Relaxed crystal structures

Ta3Co3Sb4 (I-43d), relaxed in r2SCAN:
{"group": "I-43d", "cell": {"a": 8.824}, "sites": [["Ta", "12a", 0.375, 0, 0.25], ["Co", "12b", 0.875, 0, 0.25], ["Sb", "16c", 0.0841, 0.0841, 0.0841]]}

U3Fe3Sb4 (I-43d), relaxed in PBEsol:
{"group": "I-43d", "cell": {"a": 9.148}, "sites": [["U", "12a", 0.375, 0, 0.25], ["Fe", "12b", 0.875, 0, 0.25], ["Sb", "16c", 0.0829, 0.0829, 0.0829]]}
